Relaxed structures from a DFT study of these cases:
- HfI4 adsorbed on a full inhibitor layer of butylphosphonic acid (bound by BuPO3H2 + OH* → PC4H10O3* + H2O; 3.3 per nm²) on amorphous HfO2 with 6.7 OH per nm²
- the reaction [C4H10O3P]H* + HfI4 → [C4H10O3P]HfI3* + HI at a full inhibitor layer of butylphosphonic acid (bound by BuPO3H2 + OH* → PC4H10O3* + H2O; 3.3 per nm²) on amorphous HfO2 with 6.7 OH per nm²
- the reaction O-H* + HfI4 → O-HfI3* + HI at a full inhibitor layer of butylphosphonic acid (bound by BuPO3H2 + OH* → PC4H10O3* + H2O; 3.3 per nm²) on amorphous HfO2 with 6.7 OH per nm²
- HfI4 adsorbed on a full inhibitor layer of butylphosphonic acid (bound by BuPO3H2 + OH* → PC4H10O3* + H2O; 3.3 per nm²), less one molecule per cell, on amorphous HfO2 with 6.7 OH per nm²
- the reaction [C4H9O3P]H* + HfI4 → [C4H9O3P]HfI3* + HI at a full inhibitor layer of butylphosphonic acid (bound by BuPO3H2 + OH* → PC4H10O3* + H2O; 3.3 per nm²), less one molecule per cell, on amorphous HfO2 with 6.7 OH per nm²
- the reaction O-H* + HfI4 → O-HfI3* + HI at a full inhibitor layer of butylphosphonic acid (bound by BuPO3H2 + OH* → PC4H10O3* + H2O; 3.3 per nm²), less one molecule per cell, on amorphous HfO2 with 6.7 OH per nm²

They can include metastable forms and reference structures, such as a clean host or a free molecule. Learned potentials proposed many of the starting structures, and made any amorphous part.

A slab (C16H50Hf29I4O71P4), relaxed in r2SCAN+rVV10 with the first 49 atoms held:
174
Lattice="11.0452 0 0 -0.3012 10.8186 0 0 0 32.5" pbc="T T F"
H 3.936 6.808 6
O 4.147 7.473 6.655
H 0.503 1.544 7.021
H 2.618 3.776 7.005
O 1.034 0.885 7.479
O 1.971 3.436 7.627
H 6.892 8.544 7.691
O 1.544 9.102 7.87
O 9.528 8.735 8.066
Hf 3.057 7.979 8.209
H 4.377 10.627 8.22
O 2.018 6.307 8.3
O 4.565 9.685 8.312
O 6.901 8.257 8.61
Hf -0.088 9.996 8.559
O 10.165 4.413 8.75
Hf 2.333 1.742 8.914
O 4.261 1.958 8.916
Hf 1.026 4.792 8.981
H 6.879 6.044 8.958
O 9.872 0.572 9.287
O 6.962 5.309 9.578
O 7.571 2.533 9.751
Hf 8.725 8.243 9.782
O 1.72 0.124 9.932
Hf 5.617 9.168 10.042
O 1.548 3.061 10.13
Hf 8.717 4.309 10.109
O 3.958 7.954 10.117
Hf 5.618 2.347 10.356
O 9.403 6.454 10.389
O 10.53 9.066 10.431
O 5.564 0.263 10.567
Hf 8.797 1.012 10.78
O 7.66 9.826 10.836
O 0.983 5.385 10.872
O 5.046 4.194 10.951
O 6.887 7.56 10.973
O 9.74 2.813 11.216
Hf 6.206 5.764 11.69
O 1.466 8.172 11.661
Hf 0.733 10.249 11.7
Hf -0.152 6.857 11.828
Hf 0.517 3.438 11.92
O 7.726 4.499 11.956
O 4.279 2.079 12.061
O 6.846 1.814 12.203
Hf 3.387 7.977 12.179
O 5.192 9.052 12.168
O 9.942 0.152 12.267
O 0.982 1.449 12.309
O 4.203 6.095 12.369
O 10.355 5.022 12.646
O 2.816 10.144 12.575
Hf 5.151 0.303 12.672
Hf 7.396 8.705 12.726
Hf 4.016 4.007 12.76
O 9.408 8.077 12.76
O 2.133 3.763 13.184
O 6.743 6.885 13.396
O 6.685 10.457 13.497
Hf 7.443 3.095 13.648
O 0.441 9.872 13.693
O 0.371 6.874 13.942
Hf 10.821 1.052 13.959
O 5.617 4.081 13.964
O 8.876 1.752 14.223
O -0.001 3.113 14.2
O 3.083 8.035 14.24
O 8.204 4.87 14.499
O 4.398 0.256 14.565
Hf 10.21 5.063 14.681
Hf 10.177 8.55 14.721
Hf 2.253 10.077 14.725
O 7.971 8.752 14.79
O 1.628 1.11 15.029
O 3.247 5.098 15.05
H 4.739 6.996 14.965
Hf 7.937 0.148 15.132
O 6.577 1.804 15.13
Hf 1.859 3.314 15.263
Hf 7.405 6.665 15.312
Hf 1.926 6.807 15.416
O 9.668 10.523 15.41
O 5.314 6.584 15.627
O 3.776 2.728 15.709
O 9.492 6.812 15.709
O 0.879 5.086 15.791
O 0.955 8.619 15.804
Hf 4.949 4.497 16.057
Hf 4.996 1.178 16.308
O 9.593 3.894 16.484
O 6.891 5.143 16.683
O 3.243 10.133 16.702
O 6.305 10.561 16.683
H 10.117 0.824 16.753
H 7.55 4.444 16.807
H 6.295 9.637 16.987
O 0.784 2.799 17.086
O 7.259 7.899 17.186
O 9.675 1.489 17.337
O 5.767 2.876 17.32
P 10.341 2.948 17.399
H 9.445 6.627 17.377
O 2.563 6.934 17.367
O 4.084 4.964 17.848
H 1.297 0.671 17.868
H 5.412 2.97 18.211
H 0.883 9.764 18.233
P 3.08 10.499 18.21
O 4.187 0.982 18.297
O 9.161 6.66 18.338
P 3.402 6.21 18.429
P 7.898 7.579 18.517
H 9.094 9.606 18.612
C 1.343 10.708 18.552
H 8.057 4.291 18.731
H 8.022 2.564 19.022
O 4.436 7.172 19.019
H 3.992 8.478 19.042
C 10.001 3.438 19.086
H 6.792 10.379 19.145
H 10.454 4.423 19.237
O 3.643 9.472 19.198
C 8.491 3.5 19.343
H 1.794 4.728 19.276
H 5.955 6.923 19.279
C 8.487 9.052 19.339
H 0.56 6.827 19.498
O 6.948 6.835 19.494
H 1.643 2.338 19.731
C 2.31 5.592 19.708
H 10.492 2.732 19.762
C 7.401 9.945 19.941
C 1.29 0.234 19.999
H 0.197 0.266 20.077
H 9.173 8.7 20.116
H 9.016 0.809 20.183
C 1.302 6.592 20.27
H 6.136 4.521 20.361
H 2.954 1.503 20.514
C 1.863 1.566 20.476
H 2.961 5.204 20.501
H 1.801 7.536 20.521
H 6.729 9.339 20.56
H 6.194 2.783 20.67
H 1.323 10.25 20.668
C 8.297 0.247 20.79
C 8.12 3.776 20.793
H 7.499 0.949 21.039
C 6.607 3.75 20.977
H 8.512 4.754 21.091
H 9.66 6.811 21.155
H 0.291 5.009 21.328
H 8.593 3.034 21.449
C 0.603 6.043 21.513
C 1.319 1.966 21.84
H 0.234 2.102 21.812
C 10.438 6.871 21.92
H 9.54 9.971 21.881
H 6.32 3.922 22.016
H 10.709 7.922 22.048
C 8.657 10.584 22.075
H 1.763 2.899 22.192
H 1.326 5.999 22.336
H 1.528 1.195 22.587
I 4.886 7.014 22.557
I 4.944 0.52 22.729
H 9.283 0.605 22.693
H 7.961 9.984 22.668
H 10.005 6.522 22.859
Hf 4.132 9.085 24.036
I 1.508 8.959 24.489
I 5.486 9.083 26.33

A slab (C16H50Hf29I4O71P4), relaxed in r2SCAN+rVV10 with the first 49 atoms held:
174
Lattice="11.0452 0 0 -0.3012 10.8186 0 0 0 32.5" pbc="T T F"
H 3.936 6.808 6
O 4.147 7.473 6.655
H 0.503 1.544 7.021
H 2.618 3.776 7.005
O 1.034 0.885 7.479
O 1.971 3.436 7.627
H 6.892 8.544 7.691
O 1.544 9.102 7.87
O 9.528 8.735 8.066
Hf 3.057 7.979 8.209
H 4.377 10.627 8.22
O 2.018 6.307 8.3
O 4.565 9.685 8.312
O 6.901 8.257 8.61
Hf -0.088 9.996 8.559
O 10.165 4.413 8.75
Hf 2.333 1.742 8.914
O 4.261 1.958 8.916
Hf 1.026 4.792 8.981
H 6.879 6.044 8.958
O 9.872 0.572 9.287
O 6.962 5.309 9.578
O 7.571 2.533 9.751
Hf 8.725 8.243 9.782
O 1.72 0.124 9.932
Hf 5.617 9.168 10.042
O 1.548 3.061 10.13
Hf 8.717 4.309 10.109
O 3.958 7.954 10.117
Hf 5.618 2.347 10.356
O 9.403 6.454 10.389
O 10.53 9.066 10.431
O 5.564 0.263 10.567
Hf 8.797 1.012 10.78
O 7.66 9.826 10.836
O 0.983 5.385 10.872
O 5.046 4.194 10.951
O 6.887 7.56 10.973
O 9.74 2.813 11.216
Hf 6.206 5.764 11.69
O 1.466 8.172 11.661
Hf 0.733 10.249 11.7
Hf -0.152 6.857 11.828
Hf 0.517 3.438 11.92
O 7.726 4.499 11.956
O 4.279 2.079 12.061
O 6.846 1.814 12.203
Hf 3.387 7.977 12.179
O 5.192 9.052 12.168
O 9.941 0.152 12.268
O 0.982 1.449 12.309
O 4.203 6.095 12.37
O 10.355 5.022 12.646
O 2.816 10.144 12.575
Hf 5.15 0.303 12.672
Hf 7.396 8.706 12.726
Hf 4.016 4.007 12.76
O 9.408 8.077 12.759
O 2.133 3.763 13.184
O 6.743 6.886 13.395
O 6.684 10.456 13.498
Hf 7.443 3.095 13.648
O 0.44 9.872 13.693
O 0.371 6.874 13.942
Hf 10.821 1.053 13.959
O 5.617 4.081 13.964
O 8.876 1.753 14.225
O -0.001 3.113 14.2
O 3.083 8.035 14.24
O 8.204 4.869 14.5
O 4.398 0.254 14.566
Hf 10.21 5.063 14.682
Hf 10.176 8.55 14.72
Hf 2.252 10.076 14.726
O 7.972 8.753 14.789
O 1.628 1.109 15.03
H 4.739 6.994 14.962
Hf 7.937 0.148 15.132
O 6.577 1.806 15.132
O 3.246 5.098 15.051
Hf 1.859 3.315 15.264
Hf 7.405 6.665 15.311
Hf 1.926 6.807 15.417
O 9.668 10.524 15.411
O 5.314 6.583 15.625
O 3.776 2.728 15.709
O 9.491 6.813 15.709
O 0.878 5.086 15.791
O 0.955 8.619 15.803
Hf 4.95 4.496 16.056
Hf 4.995 1.178 16.307
O 9.593 3.895 16.484
O 6.891 5.144 16.683
O 3.242 10.128 16.704
O 6.304 10.562 16.682
H 10.117 0.827 16.755
H 7.551 4.446 16.809
H 6.296 9.636 16.982
O 0.784 2.802 17.087
O 7.255 7.902 17.182
O 9.676 1.491 17.34
O 5.768 2.875 17.32
P 10.342 2.951 17.401
H 9.445 6.641 17.376
O 2.564 6.936 17.367
O 4.089 4.968 17.848
H 1.289 0.673 17.854
H 5.412 2.971 18.211
H 0.873 9.766 18.217
P 3.069 10.503 18.208
O 4.177 0.985 18.295
O 9.164 6.679 18.338
P 3.408 6.216 18.427
P 7.892 7.586 18.515
C 1.33 10.711 18.54
H 9.073 9.622 18.625
H 8.065 4.314 18.735
H 8.015 2.584 19.012
O 4.443 7.182 19.009
H 3.987 8.497 19.045
C 10.002 3.442 19.087
H 6.754 10.371 19.127
H 10.46 4.425 19.238
O 3.625 9.48 19.207
C 8.491 3.514 19.341
H 1.8 4.739 19.287
H 5.948 6.924 19.27
C 8.461 9.062 19.344
O 6.943 6.831 19.485
H 0.589 6.857 19.493
H 1.649 2.337 19.736
C 2.322 5.603 19.713
H 10.487 2.734 19.765
C 7.361 9.947 19.931
C 1.265 0.236 19.985
H 0.171 0.285 20.05
H 9.138 8.714 20.129
H 8.958 0.826 20.17
C 1.32 6.611 20.271
H 6.146 4.552 20.36
H 2.945 1.475 20.514
C 1.856 1.555 20.475
H 2.973 5.216 20.506
H 1.828 7.549 20.53
H 6.689 9.339 20.549
H 6.181 2.812 20.661
H 1.276 10.243 20.652
C 8.241 0.26 20.776
C 8.119 3.78 20.794
H 7.433 0.956 21.015
C 6.606 3.772 20.972
H 8.523 4.75 21.101
H 9.653 6.797 21.109
H 0.299 5.03 21.324
H 8.581 3.028 21.444
C 0.601 6.068 21.505
C 1.317 1.953 21.842
H 0.234 2.109 21.815
C 10.424 6.893 21.877
H 9.493 10.016 21.885
H 6.316 3.942 22.012
H 10.681 7.951 21.967
C 8.597 10.613 22.068
H 1.777 2.876 22.201
H 1.308 6.036 22.343
H 1.514 1.172 22.582
I 4.891 7.107 22.55
H 9.2 0.642 22.686
H 7.905 10.002 22.656
I 4.943 0.604 22.815
H 9.989 6.575 22.827
Hf 4.072 9.142 24.048
I 1.436 9.011 24.412
I 5.33 9.066 26.393

A slab (C16H50Hf29I4O71P4), relaxed in r2SCAN+rVV10 with the first 49 atoms held:
174
Lattice="11.0452 0 0 -0.3012 10.8186 0 0 0 32.5" pbc="T T F"
H 3.936 6.808 6
O 4.147 7.473 6.655
H 0.503 1.544 7.021
H 2.618 3.776 7.005
O 1.034 0.885 7.479
O 1.971 3.436 7.627
H 6.892 8.544 7.691
O 1.544 9.102 7.87
O 9.528 8.735 8.066
Hf 3.057 7.979 8.209
H 4.377 10.627 8.22
O 2.018 6.307 8.3
O 4.565 9.685 8.312
O 6.901 8.257 8.61
Hf -0.088 9.996 8.559
O 10.165 4.413 8.75
Hf 2.333 1.742 8.914
O 4.261 1.958 8.916
Hf 1.026 4.792 8.981
H 6.879 6.044 8.958
O 9.872 0.572 9.287
O 6.962 5.309 9.578
O 7.571 2.533 9.751
Hf 8.725 8.243 9.782
O 1.72 0.124 9.932
Hf 5.617 9.168 10.042
O 1.548 3.061 10.13
Hf 8.717 4.309 10.109
O 3.958 7.954 10.117
Hf 5.618 2.347 10.356
O 9.403 6.454 10.389
O 10.53 9.066 10.431
O 5.564 0.263 10.567
Hf 8.797 1.012 10.78
O 7.66 9.826 10.836
O 0.983 5.385 10.872
O 5.046 4.194 10.951
O 6.887 7.56 10.973
O 9.74 2.813 11.216
Hf 6.206 5.764 11.69
O 1.466 8.172 11.661
Hf 0.733 10.249 11.7
Hf -0.152 6.857 11.828
Hf 0.517 3.438 11.92
O 7.726 4.499 11.956
O 4.279 2.079 12.061
O 6.846 1.814 12.203
Hf 3.387 7.977 12.179
O 5.192 9.052 12.168
O 9.944 0.15 12.264
O 0.981 1.451 12.311
O 4.201 6.093 12.364
O 10.357 5.021 12.65
O 2.816 10.146 12.573
Hf 5.154 0.305 12.67
Hf 7.393 8.703 12.73
Hf 4.014 4.009 12.766
O 9.406 8.076 12.763
O 2.131 3.75 13.189
O 6.746 6.879 13.399
O 6.687 10.456 13.502
Hf 7.445 3.095 13.648
O 0.441 9.871 13.69
O 0.375 6.869 13.937
Hf 10.819 1.051 13.957
O 5.617 4.073 13.971
O 8.875 1.747 14.218
O -0.005 3.112 14.211
O 3.093 8.04 14.234
O 8.21 4.866 14.499
O 4.397 0.264 14.561
Hf 10.217 5.064 14.686
Hf 10.177 8.545 14.721
Hf 2.253 10.076 14.717
O 7.965 8.744 14.798
O 1.629 1.11 15.025
O 3.254 5.094 15.027
H 4.744 7.006 14.985
Hf 7.941 0.146 15.138
O 6.582 1.804 15.139
Hf 1.856 3.307 15.268
Hf 7.411 6.659 15.317
Hf 1.937 6.807 15.399
O 9.67 10.512 15.398
O 5.32 6.582 15.64
O 3.772 2.724 15.712
O 9.497 6.808 15.707
O 0.889 5.087 15.802
O 0.957 8.615 15.796
Hf 4.943 4.496 16.06
Hf 5.001 1.178 16.305
O 9.59 3.919 16.513
H 10.118 0.812 16.734
O 6.886 5.132 16.68
O 3.243 10.13 16.691
O 6.307 10.557 16.689
H 7.544 4.435 16.822
H 6.302 9.633 16.994
O 0.765 2.785 17.09
O 7.29 7.876 17.212
O 9.638 1.484 17.276
O 5.755 2.878 17.327
O 2.646 6.998 17.308
P 10.322 2.934 17.399
H 9.462 6.597 17.402
O 4.028 4.943 17.842
H 1.313 0.708 17.88
H 5.388 2.967 18.215
H 0.864 9.79 18.177
P 3.076 10.491 18.194
O 4.19 0.967 18.298
P 3.386 6.218 18.407
O 9.188 6.626 18.362
P 7.881 7.484 18.547
C 1.339 10.712 18.536
H 8.064 4.293 18.797
H 9.011 9.535 18.861
H 7.959 2.552 18.967
H 1.392 5.156 19.032
H 3.982 8.479 19.045
C 9.972 3.341 19.108
O 4.428 7.121 19.071
O 3.632 9.457 19.182
H 6.534 10.025 19.195
H 10.459 4.292 19.34
H 5.926 6.798 19.263
C 8.461 3.444 19.355
O 6.923 6.646 19.434
C 8.365 8.916 19.498
C 2.148 5.713 19.598
H 1.171 7.638 19.609
H 10.425 2.569 19.739
H 1.707 2.293 19.823
C 1.285 0.188 19.995
C 7.176 9.721 20.026
H 0.191 0.247 20.069
H 8.543 0.758 20.135
H 2.613 5.013 20.301
C 1.541 6.905 20.336
H 8.984 8.54 20.32
C 1.893 1.48 20.535
H 6.147 4.509 20.513
H 2.983 1.379 20.586
H 6.128 2.746 20.648
H 1.291 10.166 20.627
H 10.565 6.26 20.71
H 6.567 9.08 20.673
C 7.907 0.151 20.79
C 8.103 3.63 20.823
H 2.336 7.407 20.899
H 7.015 0.75 20.994
C 6.593 3.659 21.035
H 8.546 4.565 21.185
C 0.41 6.532 21.289
H 8.549 2.825 21.418
H -0.16 8.585 21.68
C 1.341 1.838 21.908
H 0.257 1.983 21.874
H 0.69 5.642 21.865
H 9.256 10.131 21.951
H 6.335 3.74 22.093
C 8.328 10.688 22.101
C 0.097 7.68 22.238
H 1.788 2.758 22.291
H 8.89 0.798 22.613
H 1.542 1.043 22.632
I 4.052 9.64 22.712
H 7.697 10.104 22.775
H 10.313 7.452 22.908
H 0.969 7.919 22.852
I 7.338 6.84 23.175
I 3.314 5.407 23.627
Hf 4.914 7.499 24.037
I 5.007 8.048 26.641

A slab (C16H50Hf28O71P4), relaxed in r2SCAN+rVV10 with the first 49 atoms held:
169
Lattice="11.0452 0 0 -0.3012 10.8186 0 0 0 32.5" pbc="T T F"
H 3.936 6.808 6
O 4.147 7.473 6.655
H 0.503 1.544 7.021
H 2.618 3.776 7.005
O 1.034 0.885 7.479
O 1.971 3.436 7.627
H 6.892 8.544 7.691
O 1.544 9.102 7.869
O 9.528 8.735 8.066
Hf 3.057 7.979 8.209
H 4.377 10.627 8.22
O 2.018 6.307 8.3
O 4.565 9.685 8.312
O 6.901 8.257 8.61
Hf -0.088 9.996 8.559
O 10.165 4.413 8.75
Hf 2.333 1.742 8.914
O 4.261 1.958 8.916
Hf 1.026 4.792 8.981
H 6.879 6.044 8.958
O 9.872 0.572 9.287
O 6.962 5.309 9.578
O 7.571 2.533 9.751
Hf 8.725 8.243 9.782
O 1.72 0.124 9.932
Hf 5.617 9.168 10.042
O 1.548 3.061 10.13
Hf 8.717 4.309 10.109
O 3.958 7.954 10.117
Hf 5.618 2.347 10.356
O 9.403 6.454 10.389
O 10.53 9.066 10.431
O 5.564 0.263 10.567
Hf 8.797 1.012 10.78
O 7.66 9.826 10.836
O 0.983 5.385 10.872
O 5.046 4.194 10.951
O 6.887 7.56 10.973
O 9.74 2.813 11.216
Hf 6.206 5.764 11.69
O 1.466 8.172 11.661
Hf 0.733 10.249 11.7
Hf -0.152 6.857 11.828
Hf 0.517 3.438 11.92
O 7.726 4.499 11.956
O 4.279 2.079 12.061
O 6.846 1.814 12.203
Hf 3.387 7.977 12.179
O 5.192 9.052 12.168
O 9.94 0.152 12.268
O 0.982 1.449 12.309
O 4.203 6.095 12.368
O 10.355 5.022 12.646
O 2.815 10.144 12.573
Hf 5.153 0.304 12.671
Hf 7.395 8.705 12.727
Hf 4.017 4.007 12.76
O 9.407 8.076 12.761
O 2.133 3.763 13.184
O 6.744 6.884 13.396
O 6.685 10.457 13.499
Hf 7.443 3.095 13.649
O 0.439 9.873 13.692
O 0.369 6.874 13.943
Hf 10.82 1.052 13.959
O 5.618 4.08 13.964
O 8.876 1.752 14.225
O -0.001 3.113 14.199
O 3.084 8.034 14.238
O 8.205 4.87 14.497
O 4.398 0.26 14.562
Hf 10.21 5.064 14.682
Hf 10.176 8.55 14.721
Hf 2.253 10.077 14.72
O 7.971 8.752 14.792
O 1.63 1.11 15.026
H 4.741 6.991 14.962
Hf 7.937 0.148 15.135
O 6.576 1.805 15.132
O 3.247 5.098 15.05
Hf 1.86 3.315 15.26
Hf 7.405 6.663 15.313
Hf 1.927 6.808 15.417
O 9.668 10.524 15.412
O 5.315 6.581 15.627
O 3.777 2.727 15.708
O 9.491 6.812 15.714
O 0.879 5.086 15.791
O 0.955 8.619 15.801
Hf 4.949 4.495 16.06
Hf 4.993 1.175 16.308
O 9.593 3.896 16.485
O 6.892 5.139 16.683
O 3.244 10.124 16.691
O 6.305 10.563 16.688
H 10.116 0.825 16.753
H 7.551 4.44 16.809
H 6.295 9.637 16.989
O 0.785 2.802 17.083
O 7.249 7.894 17.188
O 9.677 1.491 17.338
O 5.762 2.871 17.326
P 10.343 2.949 17.398
H 9.44 6.641 17.391
O 2.563 6.939 17.367
H 1.3 0.714 17.828
O 4.087 4.971 17.848
H 0.844 9.798 18.12
H 5.405 2.964 18.217
P 3.051 10.497 18.192
O 4.165 0.976 18.289
P 3.397 6.212 18.432
O 9.159 6.68 18.353
P 7.874 7.57 18.525
C 1.308 10.72 18.492
H 8.994 9.645 18.66
H 8.057 4.271 18.753
O 4.419 7.175 19.041
H 3.958 8.486 19.048
H 8.041 2.551 19.083
C 10.016 3.441 19.086
H 10.461 4.431 19.222
H 1.73 4.77 19.243
O 3.584 9.469 19.195
H 6.662 10.303 19.228
H 5.934 6.904 19.288
C 8.511 3.497 19.373
C 8.415 9.047 19.375
O 6.929 6.796 19.483
H 0.63 6.94 19.602
C 2.302 5.584 19.701
H 1.75 2.273 19.817
H 10.526 2.745 19.759
C 1.209 0.195 19.938
H 0.119 0.314 19.964
C 7.297 9.877 20.009
H 9.121 8.704 20.138
H 8.808 0.816 20.274
C 1.373 6.614 20.34
H 6.19 4.542 20.422
C 1.864 1.443 20.524
H 2.951 5.125 20.456
H 2.942 1.283 20.615
H 1.942 7.505 20.627
H 6.66 9.226 20.615
H 1.139 10.148 20.569
H 6.246 2.822 20.824
C 8.181 3.805 20.827
C 8.149 0.185 20.882
C 6.675 3.8 21.06
H 8.593 4.786 21.089
H 7.315 0.822 21.188
H 0.189 5.096 21.309
H 9.869 7.167 21.428
H 8.667 3.073 21.483
C 0.668 6.047 21.569
H 0.209 2.016 21.81
C 1.282 1.815 21.88
H 9.497 9.967 21.869
H 6.425 4.033 22.097
C 10.675 6.997 22.146
C 8.591 10.521 22.121
H 1.76 2.705 22.292
H 1.42 5.808 22.329
H 0.075 7.966 22.388
H 1.411 1.001 22.599
H 9.196 0.543 22.748
H 7.958 9.866 22.725
H 10.224 6.6 23.057

A slab (C16H49Hf29I3O71P4), relaxed in r2SCAN+rVV10 with the first 49 atoms held:
172
Lattice="11.0452 0 0 -0.3012 10.8186 0 0 0 32.5" pbc="T T F"
H 3.936 6.808 6
O 4.147 7.473 6.655
H 0.503 1.544 7.021
H 2.618 3.776 7.005
O 1.034 0.885 7.479
O 1.971 3.436 7.627
H 6.892 8.544 7.691
O 1.544 9.102 7.869
O 9.528 8.735 8.066
Hf 3.057 7.979 8.209
H 4.377 10.627 8.22
O 2.018 6.307 8.3
O 4.565 9.685 8.312
O 6.901 8.257 8.61
Hf -0.088 9.996 8.559
O 10.165 4.413 8.75
Hf 2.333 1.742 8.914
O 4.261 1.958 8.916
Hf 1.026 4.792 8.981
H 6.879 6.044 8.958
O 9.872 0.572 9.287
O 6.962 5.309 9.578
O 7.571 2.533 9.751
Hf 8.725 8.243 9.782
O 1.72 0.124 9.932
Hf 5.617 9.168 10.042
O 1.548 3.061 10.13
Hf 8.717 4.309 10.109
O 3.958 7.954 10.117
Hf 5.618 2.347 10.356
O 9.403 6.454 10.389
O 10.53 9.066 10.431
O 5.564 0.263 10.567
Hf 8.797 1.012 10.78
O 7.66 9.826 10.836
O 0.983 5.385 10.872
O 5.046 4.194 10.951
O 6.887 7.56 10.973
O 9.74 2.813 11.216
Hf 6.206 5.764 11.69
O 1.466 8.172 11.661
Hf 0.733 10.249 11.7
Hf -0.152 6.857 11.828
Hf 0.517 3.438 11.92
O 7.726 4.499 11.956
O 4.279 2.079 12.061
O 6.846 1.814 12.203
Hf 3.387 7.977 12.179
O 5.192 9.052 12.168
O 9.942 0.159 12.266
O 0.978 1.45 12.299
O 4.209 6.09 12.377
O 10.339 5.031 12.643
O 2.824 10.139 12.568
Hf 5.169 0.3 12.656
Hf 7.387 8.696 12.736
Hf 4.028 3.999 12.764
O 9.401 8.085 12.757
O 2.141 3.798 13.17
O 6.748 6.868 13.411
O 6.695 10.459 13.508
Hf 7.449 3.09 13.653
O 0.452 9.862 13.687
O 0.398 6.866 13.92
Hf 10.809 1.044 13.971
O 5.612 4.074 14.011
O 8.865 1.751 14.246
O -0.01 3.115 14.157
O 3.1 8.036 14.247
O 4.417 0.262 14.538
O 8.196 4.845 14.528
Hf 10.209 5.067 14.682
Hf 10.166 8.561 14.703
Hf 2.256 10.088 14.71
O 7.937 8.726 14.805
O 1.662 1.116 14.948
O 3.254 5.117 15.084
H 4.759 7.008 15.06
Hf 7.949 0.125 15.156
O 6.587 1.818 15.162
Hf 1.838 3.287 15.225
Hf 7.437 6.662 15.335
O 9.644 10.496 15.34
Hf 1.917 6.805 15.39
O 3.773 2.738 15.653
O 5.343 6.562 15.694
O 9.511 6.818 15.651
O 0.878 5.067 15.78
O 0.954 8.606 15.808
Hf 4.921 4.495 16.06
Hf 4.984 1.193 16.253
O 9.596 3.927 16.53
H 7.586 4.351 16.667
O 6.923 5.062 16.727
O 3.217 10.301 16.67
O 6.287 10.603 16.71
O 0.743 2.674 16.926
O 7.395 7.816 17.238
H 6.258 9.746 17.16
O 2.566 6.858 17.349
O 5.572 2.936 17.402
P 10.453 3.138 17.506
H 10.183 7.609 17.569
O 9.686 1.786 17.871
H 0.817 9.984 17.861
O 3.978 4.865 18.037
H 7.654 5.528 18.183
P 3.064 10.497 18.223
O 4.06 1.114 18.282
O 9.737 8.04 18.321
H 1.32 0.803 18.45
H 8.951 1.869 18.508
P 3.435 6.276 18.462
P 8.239 7.542 18.459
C 1.327 10.587 18.621
H 10.704 5.109 18.74
O 8.346 6.003 18.714
O 4.672 7.185 18.675
H 4.382 8.168 18.789
C 10.785 4.052 19.011
O 3.832 9.509 19.024
Hf 4.91 2.872 19.231
H 0.788 3.846 19.246
H 1.424 6.391 19.66
H 7.736 9.424 19.764
H 6.556 8.129 19.923
C 7.629 8.346 19.908
H 8.868 3.898 20.028
C 2.456 6.191 19.964
C 0.977 10.117 20.038
H 9.874 10.283 19.997
H 0.912 9.024 20.053
I 6.919 1.181 20.167
C 9.931 3.748 20.239
H -0.027 0.968 20.28
H 2.486 5.165 20.338
H 10.052 2.697 20.519
C 10.717 10.725 20.537
H 2.93 8.179 20.691
H 1.776 10.389 20.731
I 5.961 4.833 20.9
I 2.747 2.488 20.998
C 2.88 7.159 21.075
H 10.147 5.67 21.166
C 8.284 7.877 21.207
H 9.346 8.142 21.208
H 8.228 6.786 21.261
C 10.347 4.622 21.415
H 3.888 6.902 21.407
H 0.385 4.538 21.546
H 0.905 7.322 21.917
C 10.549 10.579 22.042
C 1.924 7.106 22.26
H 9.888 0.149 22.379
H 6.524 8.23 22.376
C 7.593 8.467 22.43
H 10.62 9.535 22.357
H 7.665 9.559 22.403
H 0.592 0.31 22.565
H 8.564 4.309 22.614
C 9.649 4.241 22.711
H 1.899 6.088 22.665
H 9.892 3.212 22.99
H 2.338 9.114 22.964
C 2.322 8.092 23.349
H 9.958 4.89 23.533
H 3.321 7.868 23.731
C 8.176 7.926 23.726
H 8.06 6.841 23.779
H 9.244 8.149 23.801
H 1.628 8.062 24.191
H 7.684 8.36 24.597
